Relaxed structures from a DFT study of these cases:
- an O vacancy near the interface of amorphous Al2O3 on amorphous InGa3Zn2O8
- an O vacancy with added 2 H near the interface of amorphous Al2O3 on amorphous InGa3Zn2O8

They can include metastable forms and reference structures, such as a clean host or a free molecule. Learned potentials proposed many of the starting structures, and made any amorphous part.

A periodic cell (Al52Ga30H2In10O157Zn20, charge +2), relaxed in r2SCAN:
271
Lattice="11 0 0 0 11 0 0 0 25.3497" pbc="T T T"
Ga 8.37 3.894 0.223
O 7.873 9.384 0.218
O 0.299 9.91 0.282
In 2.531 3.902 0.423
Zn 7.552 0.335 0.709
Zn 3.632 0.684 0.699
O 5.609 7.187 0.677
Ga 9.594 9.103 0.918
Ga 5.555 5.235 0.958
Ga 3.459 7.337 0.999
O 8.946 5.464 1.136
O 5.809 3.205 1.209
O 3.697 5.463 1.166
O 1.533 7.725 1.199
In 10.983 6.198 1.253
O 8.996 2.821 1.608
O 3.011 2.304 1.683
Zn 10.94 2.881 1.689
O 3.301 10.111 1.739
O 0.382 1 1.762
Zn 1.453 9.697 1.9
O 8.979 10.562 2.13
O 6.262 0.368 2.184
O 0.771 4.479 2.34
O 9.858 7.803 2.319
Ga 6.024 2.11 2.628
Zn 8.292 6.421 2.727
O 6.007 5.519 2.801
O 3.945 7.818 2.778
Ga 10.291 0.391 3.13
O 7.247 8.006 3.098
Zn 8.682 3.702 3.246
Ga 5.622 7.287 3.359
Ga 2.802 2.018 3.456
Ga 3.853 9.885 3.458
In 7.274 10.02 3.452
O 0.362 9.836 3.587
O 7.266 2.49 3.942
O 4.629 2.557 3.876
Zn 4.737 4.59 3.871
O 0.923 6.733 3.897
Ga 10.682 8.087 3.958
O 2.856 0.358 4.147
Ga 1.245 4.832 4.085
O 9.998 1.848 4.268
O 8.73 5.266 4.277
Zn 2.777 7.149 4.281
O 5.413 9.791 4.417
O 1.736 2.96 4.582
O 3.092 5.228 4.688
O 8.6 10.701 4.939
O 2.936 8.914 5.026
Zn 1.578 10.338 5.104
Ga 8.296 1.549 5.19
O 5.17 7.235 5.186
Ga 5.456 2.488 5.575
O 5.877 4.295 5.615
O 10.02 8.028 5.646
Zn 10.719 2.891 5.803
O 0.503 4.706 5.839
Ga 4.594 8.863 5.967
In 7.796 5.006 6.15
O 6.644 1.217 6.153
Zn 4.783 5.857 6.407
O 8.753 2.904 6.474
In 2.425 3.87 6.521
Zn 10.706 6.334 6.562
In 9.068 9.592 6.676
O 0.541 10.302 6.678
O 4.033 2.457 6.775
O 4.481 10.46 6.995
O 7.033 9.193 7.215
O 0.943 2.416 7.388
Ga 6.258 10.844 7.352
O 9.115 5.812 7.466
O 1.248 7.043 7.545
Zn 1.577 0.574 7.676
O 6.27 6.012 7.694
O 3.619 5.09 7.761
O 4.159 8.054 7.782
Ga 0.805 8.76 7.758
O 8.807 0.279 8.067
In 7.977 2.225 8.408
Ga 4.408 1.946 8.497
O 10.064 8.919 8.483
O 6.078 1.161 8.716
Zn 2.856 6.719 8.672
In 6.116 7.847 8.75
Ga 3.817 9.794 8.672
O 3.104 0.762 8.923
O 1.986 9.548 8.886
Ga 5.376 4.837 8.95
Ga 0.314 2.674 9.121
O 7.052 3.969 9.107
Zn 8.664 5.12 9.174
O 9.616 3.24 9.472
O 0.18 0.881 9.745
O 4.445 3.307 9.738
O 5.404 9.687 9.667
O 1.56 3.893 9.765
Ga 9.545 10.923 9.762
Ga 9.412 7.946 9.878
O 4.77 6.294 9.994
O 7.677 7.448 10.025
Zn 1.829 0.04 10.342
O 9.889 6.246 10.368
Zn 6.276 0.214 10.537
O 8.175 0.99 10.579
O 2 6.912 10.604
Ga 2.993 3.341 10.849
In 0.62 5.384 10.941
O 9.77 9.468 11
O 2.893 9.797 11.324
O 2.388 1.751 11.577
In 9.115 2.633 11.561
Zn 7.8 6.331 11.674
Ga 4.399 6.371 11.784
Ga 2.14 8.267 11.868
O 5.267 0.961 12.041
O 10.889 3.698 12.002
O 8.128 4.461 12.083
O 3.337 4.711 12.111
Zn 3.625 0.127 12.499
O 6.042 6.862 12.456
O 10.262 1.171 12.803
Ga 9.822 9.035 12.819
Ga 1.074 1.503 12.887
O 3.426 7.45 12.998
O 8.484 7.772 12.997
O 0.592 8.255 12.983
H 1.849 5.343 13.131
Ga 6.115 1.794 13.381
O 0.913 5.574 13.35
Ga 6.735 8.234 13.537
O 1.955 0.027 13.561
O 7.967 2.163 13.61
O 5.874 3.622 13.574
Al 7.625 4.077 13.703
Al 10.917 4.012 13.771
Zn 4.059 4.13 13.775
O 6.609 10.04 13.786
O 1.263 2.863 14.093
Al 0.778 7.104 14.327
Ga 9.277 0.878 14.406
O 9.711 10.009 14.383
O 7.526 5.523 14.761
Al 3.799 7.523 14.847
O 4.229 5.702 15.027
O 5.523 1.346 15.124
O 5.809 7.598 15.098
O 3.438 9.305 15.135
Al 2.079 10.476 15.209
O 2.14 6.826 15.335
O 10.364 7.276 15.294
Al 6.481 10.826 15.334
O 3.344 3.443 15.544
Al 5.909 5.783 15.639
Al 8.79 6.496 15.68
O 10.534 1.806 15.819
Al 1.681 2.598 15.848
O 8.09 0.383 15.886
Al 2.623 5.177 15.95
Al 9.98 8.999 15.925
O 2.347 0.991 16.054
O 8.313 8.216 16.067
O 0.69 9.694 16.05
Al 4.861 2.679 16.198
O 0.927 4.273 16.163
Al 9.96 3.638 16.441
H 10.476 1.108 16.497
O 5.901 4.103 16.457
O 5.801 9.785 16.539
Al 6.66 8.207 16.77
Al 4.142 9.354 16.811
O 8.234 2.873 16.914
O 9.091 5.19 16.854
O 4.154 7.635 17.038
O 6.797 6.356 17.153
Al 7.435 4.413 17.341
Al 8.044 1.222 17.482
O 2.926 10.211 17.612
O 4.41 1.935 17.683
O 2.765 5.319 17.676
O 1.658 2.545 17.837
Al 1.194 9.623 17.806
Al 2.782 1.024 17.968
O 10.301 9.117 18.116
O 10.409 3.455 18.237
Al 2.988 7 18.199
O 1.511 7.955 18.231
O 6.65 0.607 18.339
Al 1.326 4.362 18.31
O 9.534 0.829 18.384
O 6.979 8.514 18.488
O 0.998 0.227 18.625
O 0.228 5.727 18.571
Al 0.067 1.85 18.685
Al 9.591 5.055 19.022
Al 7.377 6.813 18.958
Al 10.871 7.425 18.978
O 7.658 4.767 19.062
O 9.12 6.853 19.103
Al 5.257 1.526 19.233
Al 9.61 10.28 19.338
Al 6.491 9.994 19.492
O 4.78 9.342 19.561
O 3.5 0.916 19.69
O 3.576 6.814 19.82
O 6.097 2.881 20.137
O 1.986 4.269 20.077
O 6.068 6.412 20.084
O 8.124 10.185 20.214
O 0.593 1.902 20.352
Al 1.129 0.143 20.528
Al 6.239 4.67 20.543
O 5.809 0.427 20.632
Al 5.012 7.83 20.6
O 2.211 9.722 20.581
O 9.927 4.685 20.717
O 0.32 7.47 20.691
Al 3.897 10.435 20.696
Al 3.062 5.494 20.847
O 10.571 10.336 20.785
Al 1.45 3.067 21.286
O 4.482 4.571 21.379
O 6.413 8.706 21.381
Al 6.697 1.776 21.504
Al 0.189 5.819 21.598
Al 1.853 8.152 21.551
O 3.741 8.27 21.873
Al 7.767 9.631 21.873
O 8.373 2.355 21.961
O 7.295 4.879 22.027
O 1.955 6.274 21.969
Al 8.966 4.203 22.154
O 1.148 0.37 22.313
O 2.807 2.441 22.27
O 0.584 4.033 22.434
O 4.033 10.938 22.495
Al 10.747 10.181 22.617
Al 4.249 3.382 22.674
O 9.215 9.067 22.722
O 7.226 0.141 22.831
O 9.895 6.026 22.802
O 5.736 2.446 22.85
O 0.926 8.816 23.046
Al 2.61 0.824 23.076
O 5.108 6.412 23.337
Al 6.671 5.771 23.437
Al 8.588 1.421 23.481
Al 4.306 7.921 23.482
Al 5.496 10.829 23.527
Al 9.348 7.479 23.556
O 10.064 0.497 23.886
O 9.349 3.723 23.934
O 7.668 7.127 24.016
Al 0.11 3.992 24.093
O 5.52 9.143 24.075
O 4.133 3.498 24.43
O 2.987 8.029 24.642
O 2.191 0.569 24.729
Al 5.783 2.607 24.776
O 6.706 4.588 24.816
Al 1.151 8.392 24.793
O 5.209 0.867 24.919
O 7.604 1.937 24.875
O 0.984 5.192 25.021
O 10.353 7.718 25
O 0.596 2.617 25.093
Al 6.675 8.205 25.053
Al 0.478 0.767 25.243

A periodic cell (Al52Ga30H2In10O157Zn20, charge +2), relaxed in r2SCAN:
271
Lattice="11 0 0 0 11 0 0 0 25.3497" pbc="T T T"
Ga 8.359 3.895 0.222
O 7.856 9.381 0.22
O 0.28 9.911 0.287
In 2.525 3.906 0.418
Zn 7.528 0.329 0.706
Zn 3.605 0.68 0.686
O 5.602 7.194 0.696
Ga 9.579 9.105 0.917
Ga 5.546 5.24 0.961
Ga 3.449 7.343 1
O 8.936 5.467 1.134
O 5.794 3.206 1.208
O 3.687 5.468 1.165
In 10.972 6.201 1.237
O 1.521 7.728 1.198
O 8.987 2.823 1.606
O 2.987 2.299 1.673
Zn 10.935 2.882 1.684
O 3.282 10.104 1.73
O 0.359 0.998 1.772
Zn 1.431 9.703 1.904
O 8.965 10.567 2.127
O 6.25 0.377 2.192
O 0.753 4.488 2.337
O 9.851 7.806 2.318
Ga 6.022 2.121 2.631
Zn 8.282 6.419 2.722
O 5.999 5.523 2.808
O 3.933 7.817 2.787
Ga 10.261 0.401 3.147
O 7.249 8.002 3.123
Zn 8.693 3.696 3.25
Ga 2.794 2.025 3.449
Ga 5.615 7.293 3.369
Ga 3.844 9.88 3.446
In 7.266 10.023 3.448
O 0.346 9.844 3.594
O 4.618 2.571 3.869
Zn 4.728 4.602 3.881
O 0.912 6.74 3.914
O 7.258 2.509 3.951
Ga 10.671 8.092 3.957
O 2.862 0.363 4.138
Ga 1.228 4.835 4.08
O 9.974 1.877 4.285
O 8.738 5.268 4.277
Zn 2.766 7.154 4.293
O 5.405 9.77 4.397
O 1.726 2.965 4.578
O 3.077 5.233 4.692
O 8.615 10.719 4.912
O 2.931 8.919 5.036
Zn 1.578 10.35 5.091
Ga 8.273 1.561 5.212
O 5.169 7.227 5.204
Ga 5.447 2.487 5.565
O 5.868 4.298 5.626
O 10.016 8.04 5.655
Zn 10.704 2.9 5.819
O 0.487 4.711 5.837
Ga 4.6 8.869 5.962
O 6.612 1.185 6.111
In 7.797 5.004 6.135
Zn 4.785 5.858 6.438
O 8.711 2.917 6.52
In 2.424 3.894 6.51
Zn 10.698 6.341 6.554
In 9.057 9.611 6.654
O 0.535 10.336 6.664
O 4.024 2.475 6.766
O 4.492 10.461 6.989
O 7.032 9.193 7.185
O 0.946 2.445 7.397
Ga 6.268 10.853 7.372
O 9.112 5.806 7.474
O 1.216 7.067 7.551
Zn 1.592 0.598 7.658
O 6.286 5.961 7.729
Ga 0.805 8.793 7.733
O 3.594 5.114 7.779
O 4.165 8.049 7.791
O 8.783 0.306 8.026
Ga 4.406 1.966 8.485
In 7.99 2.263 8.494
O 10.072 9.003 8.506
O 6.093 1.215 8.703
Zn 2.821 6.733 8.691
In 6.125 7.852 8.73
Ga 3.824 9.8 8.663
O 3.116 0.769 8.897
O 1.991 9.566 8.861
Ga 5.377 4.853 9.006
Ga 0.331 2.688 9.132
Zn 8.701 5.125 9.185
O 7.064 4.008 9.366
O 9.64 3.247 9.533
O 5.444 9.73 9.608
O 0.193 0.888 9.736
O 4.433 3.322 9.73
Ga 9.587 10.88 9.68
O 1.536 3.901 9.849
Ga 9.452 7.993 9.901
O 4.793 6.325 10.021
O 7.695 7.572 10.01
Zn 1.864 0.049 10.331
O 9.837 6.277 10.439
Zn 6.31 0.221 10.524
O 8.222 0.968 10.541
O 1.955 6.921 10.593
Ga 3.003 3.345 10.881
In 0.581 5.396 11.014
O 9.824 9.498 11.017
O 2.953 9.778 11.27
H 7.252 4.194 11.355
O 2.428 1.712 11.536
In 9.276 2.433 11.646
Zn 7.873 6.519 11.678
Ga 4.45 6.38 11.817
Ga 2.161 8.273 11.855
O 5.334 0.971 12.034
O 7.981 4.457 11.959
O 10.757 3.795 12.126
O 3.421 4.706 12.123
Zn 3.734 0.055 12.484
O 6.097 6.897 12.46
O 10.371 1.019 12.847
Ga 1.174 1.395 12.89
Ga 9.873 9.136 12.859
O 3.454 7.464 12.987
O 8.525 7.854 13.018
O 0.622 8.294 12.985
H 1.948 5.416 13.121
O 0.998 5.62 13.305
Ga 6.209 1.772 13.391
O 5.979 3.61 13.547
O 8.079 2.157 13.572
Ga 6.763 8.261 13.58
O 2.08 10.945 13.551
Zn 4.136 4.075 13.784
Al 7.757 4.056 13.759
O 6.593 10.058 13.798
Al 0.052 4.053 13.913
O 1.355 2.811 13.979
Al 0.81 7.141 14.326
O 9.751 10.016 14.474
Ga 9.473 0.919 14.607
O 7.532 5.555 14.726
Al 3.822 7.513 14.854
O 4.244 5.691 14.993
O 5.551 1.355 15.118
O 5.823 7.594 15.11
O 3.511 9.288 15.147
Al 2.142 10.437 15.224
O 2.169 6.835 15.326
O 10.396 7.252 15.3
Al 6.504 10.832 15.356
O 3.325 3.425 15.515
Al 5.916 5.777 15.622
Al 8.829 6.465 15.657
O 10.567 1.977 15.805
Al 1.535 2.541 15.786
O 0.848 4.321 15.809
O 8.1 0.394 15.909
Al 2.592 5.139 15.881
O 2.329 0.983 16.032
Al 10.02 8.972 15.983
O 0.768 9.602 16.027
O 8.339 8.175 16.074
Al 4.836 2.678 16.18
O 5.891 4.1 16.432
Al 9.87 3.545 16.469
O 5.837 9.766 16.553
O 9.07 5.152 16.842
Al 6.693 8.185 16.773
Al 4.181 9.322 16.837
O 8.177 2.857 16.968
O 4.153 7.6 17.048
O 6.781 6.332 17.163
Al 7.398 4.417 17.357
Al 8.046 1.196 17.507
O 2.681 5.277 17.62
O 2.954 10.21 17.589
O 4.402 1.938 17.669
O 1.632 2.594 17.756
Al 1.226 9.611 17.78
Al 2.77 1.036 17.919
O 10.295 9.113 18.072
O 10.408 3.462 18.229
Al 2.962 6.952 18.171
O 1.509 7.945 18.242
O 6.63 0.586 18.347
Al 1.332 4.331 18.408
O 9.491 0.817 18.451
O 6.981 8.496 18.497
O 1.01 0.222 18.569
Al 0.036 1.806 18.569
O 0.236 5.707 18.585
Al 9.585 5.042 19.011
Al 7.372 6.795 18.962
Al 10.872 7.413 18.97
O 7.646 4.768 19.076
O 9.121 6.842 19.079
Al 5.24 1.523 19.22
Al 9.586 10.257 19.331
Al 6.481 9.993 19.472
O 4.772 9.334 19.552
O 3.482 0.923 19.664
O 3.563 6.771 19.793
O 6.079 2.876 20.136
O 2.003 4.243 20.108
O 6.059 6.406 20.091
O 8.105 10.15 20.221
O 0.596 1.904 20.259
Al 1.119 0.151 20.479
Al 6.23 4.665 20.55
O 5.781 0.42 20.631
Al 4.994 7.82 20.586
O 2.208 9.729 20.574
O 9.91 4.688 20.714
O 0.303 7.47 20.687
Al 3.893 10.45 20.674
O 10.576 10.312 20.755
Al 3.058 5.491 20.873
Al 1.42 3.022 21.283
O 4.48 4.571 21.399
O 6.377 8.686 21.41
Al 6.678 1.767 21.499
Al 1.835 8.156 21.542
Al 0.168 5.816 21.594
O 3.716 8.229 21.86
Al 7.739 9.61 21.877
O 8.355 2.345 21.962
O 7.285 4.872 22.033
O 1.926 6.265 21.97
Al 8.956 4.189 22.152
O 1.116 0.406 22.271
O 2.795 2.43 22.268
O 0.552 3.998 22.424
O 4.01 10.921 22.488
Al 10.735 10.188 22.589
Al 4.235 3.367 22.675
O 9.204 9.064 22.712
O 7.207 0.129 22.829
O 9.887 6.024 22.805
O 5.721 2.43 22.851
O 0.922 8.838 23.039
Al 2.584 0.808 23.059
Al 6.66 5.768 23.44
O 5.095 6.407 23.371
Al 8.565 1.403 23.477
Al 4.29 7.916 23.474
Al 5.474 10.823 23.521
Al 9.337 7.48 23.552
O 10.05 0.49 23.876
O 9.333 3.724 23.936
O 7.657 7.128 24.015
Al 0.095 3.977 24.088
O 5.498 9.14 24.078
O 4.122 3.489 24.43
O 2.973 8.03 24.638
O 2.163 0.55 24.712
Al 5.769 2.599 24.779
O 6.697 4.589 24.822
Al 1.141 8.403 24.788
O 5.19 0.859 24.919
O 7.588 1.929 24.874
O 0.973 5.18 25.011
O 10.345 7.721 24.994
O 0.579 2.607 25.094
Al 6.657 8.202 25.05
Al 0.455 0.762 25.243

A periodic cell (Al52Ga30H2In10O157Zn20, charge +2), relaxed in r2SCAN:
271
Lattice="11 0 0 0 11 0 0 0 25.3497" pbc="T T T"
Ga 8.367 3.895 0.228
O 7.873 9.372 0.229
O 0.295 9.904 0.298
In 2.532 3.9 0.422
Zn 7.543 0.32 0.711
Zn 3.612 0.674 0.69
O 5.599 7.178 0.667
Ga 9.594 9.099 0.933
Ga 5.555 5.23 0.964
Ga 3.458 7.333 1.01
O 8.944 5.47 1.13
O 5.805 3.202 1.209
O 3.696 5.457 1.171
O 1.532 7.72 1.211
In 10.984 6.193 1.253
O 8.998 2.826 1.612
O 2.994 2.293 1.672
Zn 10.944 2.879 1.693
O 3.299 10.095 1.73
O 0.37 0.996 1.782
Zn 1.449 9.698 1.912
O 8.982 10.564 2.134
O 6.26 0.36 2.19
O 0.769 4.48 2.345
O 9.865 7.8 2.335
Ga 6.037 2.106 2.625
Zn 8.294 6.411 2.729
O 6.014 5.517 2.803
O 3.954 7.813 2.788
O 7.256 8.002 3.095
Ga 10.276 0.398 3.161
Zn 8.702 3.688 3.263
Ga 2.807 2.021 3.45
Ga 5.632 7.283 3.374
Ga 3.871 9.872 3.445
In 7.285 10.017 3.454
O 0.366 9.843 3.601
O 7.276 2.483 3.94
O 4.633 2.556 3.857
Zn 4.747 4.586 3.876
O 0.933 6.733 3.918
Ga 10.698 8.088 3.967
O 2.892 0.357 4.133
Ga 1.254 4.825 4.088
O 9.992 1.876 4.297
O 8.737 5.264 4.283
Zn 2.787 7.15 4.303
O 5.428 9.771 4.408
O 1.748 2.956 4.589
O 3.1 5.229 4.689
O 8.64 10.708 4.917
O 2.96 8.916 5.04
Zn 1.609 10.348 5.086
Ga 8.287 1.55 5.213
O 5.194 7.222 5.2
Ga 5.448 2.462 5.556
O 5.877 4.266 5.612
O 10.068 8.055 5.675
Zn 10.698 2.91 5.85
O 0.51 4.708 5.84
Ga 4.63 8.866 5.968
O 6.624 1.172 6.109
In 7.804 5 6.151
Zn 4.794 5.835 6.412
O 8.716 2.905 6.519
In 2.425 3.886 6.535
Zn 10.741 6.343 6.575
In 9.081 9.599 6.665
O 0.608 10.376 6.682
O 4.016 2.438 6.751
O 4.525 10.46 7.014
O 7.056 9.168 7.17
O 0.932 2.459 7.433
Ga 6.314 10.837 7.375
O 9.162 5.771 7.457
O 1.263 7.103 7.529
Zn 1.667 0.658 7.625
O 6.325 5.926 7.667
Ga 0.86 8.829 7.732
O 3.612 5.11 7.767
O 4.222 8.039 7.77
O 8.775 0.285 8.02
Ga 4.442 1.928 8.459
In 8.007 2.253 8.488
O 10.134 9.044 8.534
Zn 2.865 6.752 8.642
O 6.124 1.187 8.712
In 6.192 7.81 8.707
Ga 3.869 9.77 8.68
O 3.13 0.768 8.918
O 2.049 9.516 8.911
Ga 5.446 4.834 8.983
Ga 0.326 2.694 9.195
Zn 8.902 5.131 9.215
O 7.136 4.028 9.371
O 9.612 3.2 9.547
O 5.485 9.67 9.629
O 4.495 3.3 9.682
Ga 9.595 10.823 9.67
O 0.169 0.883 9.796
O 1.572 3.913 9.803
O 7.875 7.444 9.858
Ga 9.633 7.924 9.92
O 4.944 6.316 9.976
Zn 1.838 0.044 10.318
O 10.205 6.249 10.302
Zn 6.307 0.175 10.554
O 8.218 0.874 10.559
O 2.292 6.957 10.664
Ga 3.044 3.318 10.796
H 7.382 4.348 10.93
O 9.838 9.456 11.048
In 0.866 5.399 11.177
O 2.93 9.851 11.325
O 2.401 1.761 11.565
Zn 7.623 6.697 11.596
In 9.192 2.347 11.687
Ga 4.222 6.476 11.673
O 7.823 4.726 11.767
Ga 2.141 8.364 11.925
O 5.255 0.985 11.985
O 10.847 3.531 12.007
O 3.305 4.744 11.969
O 5.893 7.108 12.361
Zn 3.619 0.181 12.511
Ga 1.091 1.57 12.893
Ga 9.828 9.089 12.894
O 10.29 1.055 13.042
O 3.373 7.506 13.043
O 8.426 7.863 13.028
O 0.592 8.309 13
Ga 6.039 1.909 13.301
O 0.691 5.603 13.277
O 7.831 2.494 13.351
O 5.615 3.726 13.406
Al 7.316 4.247 13.402
Ga 6.645 8.333 13.546
O 1.966 0.077 13.584
Al 10.938 4.064 13.725
Zn 3.766 4.185 13.725
O 6.6 10.132 13.738
O 1.318 2.929 14.086
Al 0.758 7.029 14.256
O 7.435 5.575 14.573
O 9.762 9.924 14.554
Ga 9.718 0.782 14.825
Al 3.735 7.543 14.841
O 4.178 5.734 15.001
O 5.592 1.445 15.092
O 5.785 7.623 15.092
O 3.463 9.338 15.134
Al 2.092 10.484 15.223
O 2.093 6.847 15.348
O 10.382 7.221 15.303
Al 6.525 10.894 15.284
Al 8.779 6.455 15.508
O 3.294 3.469 15.563
Al 5.86 5.806 15.562
O 8.119 0.468 15.889
Al 1.594 2.567 15.866
O 10.66 1.945 15.992
Al 2.604 5.211 15.95
Al 10.047 8.874 16.048
O 2.385 1 16.076
H 7.558 2.58 16.089
O 8.318 8.132 16.071
O 0.758 9.648 16.087
Al 4.802 2.713 16.178
O 0.958 4.324 16.225
O 5.893 4.121 16.332
Al 10.187 3.758 16.364
O 5.86 9.813 16.479
O 8.979 5.084 16.662
Al 6.663 8.193 16.748
Al 4.194 9.392 16.782
O 7.879 2.744 16.989
O 6.74 6.318 17.131
O 4.186 7.678 17.054
Al 7.355 4.499 17.321
Al 8.023 1.059 17.591
O 2.985 10.21 17.642
O 4.435 1.953 17.687
O 2.836 5.344 17.682
Al 1.26 9.6 17.821
O 1.653 2.575 17.865
Al 2.786 1.03 17.969
O 10.297 9.047 18.093
O 10.2 3.396 18.177
Al 3.049 7.023 18.221
O 1.529 7.918 18.258
O 6.6 0.488 18.384
Al 1.464 4.367 18.351
O 9.48 0.746 18.474
Al 0.003 1.816 18.538
O 6.974 8.485 18.478
O 0.998 0.21 18.589
O 0.236 5.624 18.575
Al 7.382 6.79 18.944
O 7.645 4.737 19.039
Al 9.589 4.954 19.048
O 9.134 6.77 19.044
Al 10.891 7.343 18.962
Al 5.25 1.492 19.249
Al 9.603 10.188 19.359
Al 6.478 9.939 19.535
O 4.776 9.305 19.603
O 3.509 0.903 19.692
O 3.591 6.792 19.854
O 6.104 2.853 20.143
O 2.025 4.255 20.106
O 6.084 6.392 20.089
O 8.12 10.1 20.241
O 0.553 1.909 20.258
Al 1.094 0.157 20.486
Al 6.234 4.648 20.552
Al 5.012 7.799 20.64
O 2.183 9.722 20.571
O 5.809 0.403 20.67
O 9.915 4.651 20.745
O 0.312 7.425 20.682
Al 3.874 10.408 20.707
O 10.577 10.286 20.783
Al 3.072 5.486 20.896
Al 1.418 3.022 21.26
O 4.495 4.551 21.396
O 6.405 8.668 21.422
Al 6.692 1.754 21.516
Al 0.187 5.792 21.619
Al 1.835 8.148 21.552
O 3.717 8.278 21.886
Al 7.759 9.597 21.91
O 8.365 2.329 21.979
O 7.291 4.858 22.034
O 1.947 6.27 21.994
Al 8.951 4.166 22.173
O 1.116 0.406 22.276
O 2.795 2.424 22.253
O 0.588 4.004 22.432
O 4.009 10.924 22.504
Al 10.746 10.178 22.613
Al 4.239 3.348 22.672
O 9.221 9.052 22.741
O 9.901 6.014 22.821
O 7.226 0.114 22.857
O 5.728 2.417 22.859
Al 2.582 0.814 23.063
O 0.929 8.827 23.05
O 5.106 6.424 23.305
Al 6.663 5.768 23.435
Al 8.575 1.389 23.496
Al 4.296 7.926 23.49
Al 5.479 10.827 23.53
Al 9.35 7.465 23.573
O 10.061 0.481 23.895
O 9.347 3.714 23.944
O 7.664 7.121 24.018
Al 0.109 3.975 24.093
O 5.511 9.143 24.087
O 4.125 3.485 24.426
O 2.168 0.549 24.716
O 2.981 8.021 24.652
Al 5.776 2.596 24.783
O 6.7 4.586 24.816
Al 1.151 8.393 24.802
O 5.198 0.859 24.928
O 7.597 1.926 24.884
O 0.982 5.178 25.02
O 10.358 7.712 25.011
O 0.589 2.604 25.101
Al 6.671 8.2 25.057
Al 0.465 0.758 25.257
